Relaxed surfaces of VSe2I2 (C2/m)

Miller indices refer to the conventional cell with roughly a = 7.1 Å, b = 12.2 Å, c = 7.7 Å, beta = 109.3°. A slab's termination, or an adsorbate's site, needn't be the most stable one. Unless it was free, the lattice is the bulk crystal's, which may come from another functional.

A (010) slab (16 I, 16 Se and 8 V atoms), relaxed in r2SCAN:
40
Lattice="7.1526 0 0 -2.473 7.2079 0 0 0 37.9799" pbc="T T F"
I 1.95 1.169 6.786
I 2.73 6.039 6.786
V 3.576 0 8.422
Se 5.486 0.746 9.85
Se -0.806 6.462 9.85
Se 3.625 2.066 9.86
Se 1.055 5.142 9.86
V 3.576 0 11.405
I 1.299 1.643 12.357
I 3.381 5.565 12.357
I 4.868 1.629 13.394
I -0.189 5.579 13.394
V 0 0 14.326
Se 1.866 0.715 15.931
Se 0.032 2.039 15.931
Se 4.648 5.169 15.931
Se 2.813 6.493 15.931
V 0 0 17.537
I 4.871 1.639 18.476
I -0.191 5.569 18.476
I 1.294 1.639 19.504
I 3.385 5.569 19.504
V 3.576 0 20.443
Se 5.443 0.715 22.048
Se 3.608 2.039 22.049
Se 1.071 5.169 22.049
Se -0.763 6.493 22.048
V 3.576 0 23.654
I 1.292 1.629 24.586
I 3.388 5.579 24.586
I 4.875 1.643 25.623
I -0.195 5.565 25.623
V 0 0 26.575
Se 1.91 0.746 28.13
Se 0.048 2.066 28.12
Se 4.631 5.142 28.12
Se 2.77 6.462 28.13
V 0 0 29.558
I 5.526 1.169 31.194
I -0.847 6.039 31.194

A (021) slab (24 I, 24 Se and 12 V atoms), relaxed in r2SCAN:
60
Lattice="7.1526 0 0 2.2066 18.901 0 0 0 27.2089" pbc="T T F"
I 4.995 5.38 5.948
I 6.098 14.831 5.948
Se 3.55 2.482 7.656
I 1.733 6.879 7.713
Se 4.653 11.933 7.657
I 2.836 16.33 7.713
V 3.49 4.98 8.007
V 4.593 14.431 8.007
Se 1.658 3.392 8.549
Se 2.761 12.843 8.549
Se 5.47 4.571 9.488
Se 6.573 14.022 9.488
I 5.846 1.092 9.825
I 6.949 10.543 9.825
V 3.582 2.967 10.19
V 4.685 12.418 10.191
Se 3.634 5.535 10.441
Se 4.737 14.986 10.44
I 2.288 0.432 10.62
I 3.391 9.883 10.62
I 1.291 3.58 11.979
I 2.394 13.031 11.979
Se 1.078 7.911 12.264
Se 2.182 17.36 12.264
V 7.147 1.047 12.391
V 8.251 10.499 12.391
I 4.868 2.881 12.75
I 5.971 12.332 12.751
Se 6.393 8.899 13.138
Se 7.496 18.348 13.138
Se 1.863 0.552 14.07
Se 2.966 10.003 14.071
I 3.388 6.57 14.458
I 4.491 16.02 14.458
V 1.109 8.403 14.818
V 2.212 17.853 14.818
Se 7.178 1.54 14.945
Se 8.281 10.991 14.945
I 6.965 5.871 15.23
I 8.069 15.321 15.229
I 5.968 9.018 16.589
I 7.072 18.468 16.589
Se 4.622 3.916 16.768
Se 5.725 13.366 16.768
V 4.674 6.484 17.018
V 5.777 15.934 17.018
I 2.41 8.358 17.384
I 3.513 17.808 17.384
Se 2.786 4.88 17.721
Se 3.889 14.329 17.721
Se 6.598 6.059 18.66
Se 7.701 15.509 18.66
V 4.766 4.471 19.202
V 5.869 13.921 19.202
I 6.523 2.571 19.496
I 7.627 12.022 19.496
Se 4.706 6.968 19.553
Se 5.809 16.418 19.552
I 3.261 4.071 21.261
I 4.364 13.521 21.261

A (011) slab (16 I, 16 Se and 8 V atoms), relaxed in r2SCAN:
40
Lattice="7.1526 0 0 -2.473 14.1911 0 0 0 27.3862" pbc="T T F"
I 1.428 2.326 6.677
Se 4.653 13.225 7.34
V -0.087 1.277 8.489
Se 2.761 13.791 8.482
I 5.312 3.17 8.828
I -0.203 11.203 8.936
I 3.387 10.313 9.464
Se 1.892 0.405 9.757
V 4.683 12.85 9.893
Se 1.076 7.904 10.391
Se 0.055 1.004 10.97
V 1.101 10.313 11.345
Se -0.759 8.564 11.535
I 2.394 12.845 11.782
I 3.381 5.902 12.015
I -1.181 11.933 12.284
I -0.19 5.024 12.539
Se 2.973 9.292 12.765
V 1.107 7.543 12.962
Se 4.641 2.633 13.469
Se 1.141 9.954 13.917
V 4.675 5.044 14.424
Se 2.81 3.295 14.621
I -1.18 7.563 14.847
I 6.964 0.654 15.102
I 2.402 6.685 15.372
I 0.916 13.933 15.604
Se -0.611 4.023 15.851
V 4.682 2.274 16.041
Se -1.425 11.583 16.416
Se 4.707 4.683 16.995
V -1.373 13.928 17.494
Se 3.891 12.182 17.629
I 2.396 2.274 17.922
I 5.986 1.384 18.45
I 0.471 9.417 18.558
V -1.283 11.31 18.897
Se 0.549 12.987 18.904
Se -1.343 13.553 20.047
I 4.355 10.261 20.709

A (001) slab (16 I, 16 Se and 8 V atoms), relaxed in r2SCAN:
40
Lattice="7.1526 0 0 0 12.2243 0 0 0 25.846" pbc="T T F"
Se 7.116 0 7.284
Se 3.54 6.112 7.284
I 2.279 2.544 7.675
I 5.855 3.568 7.675
I 5.855 8.656 7.675
I 2.279 9.68 7.675
Se 5.286 0 8.613
Se 1.709 6.112 8.613
V 0.001 1.605 9.318
V 3.577 4.507 9.318
V 3.577 7.718 9.318
V 0.001 10.619 9.318
Se 1.87 0 10.027
Se 5.447 6.112 10.027
I 4.874 2.543 10.959
I 1.297 3.57 10.959
I 1.297 8.655 10.959
I 4.874 9.682 10.959
Se 0.041 0 11.357
Se 3.618 6.112 11.357
Se 4.638 0 14.489
Se 1.062 6.112 14.489
I 6.959 2.543 14.887
I 3.382 3.57 14.887
I 3.382 8.655 14.887
I 6.959 9.682 14.887
Se 2.809 0 15.819
Se 6.386 6.112 15.819
V 4.679 1.605 16.528
V 1.103 4.507 16.528
V 1.103 7.718 16.528
V 4.679 10.619 16.528
Se 6.547 0 17.233
Se 2.97 6.112 17.233
I 2.401 2.544 18.171
I 5.977 3.568 18.171
I 5.977 8.656 18.171
I 2.401 9.68 18.171
Se 4.716 0 18.561
Se 1.14 6.112 18.561
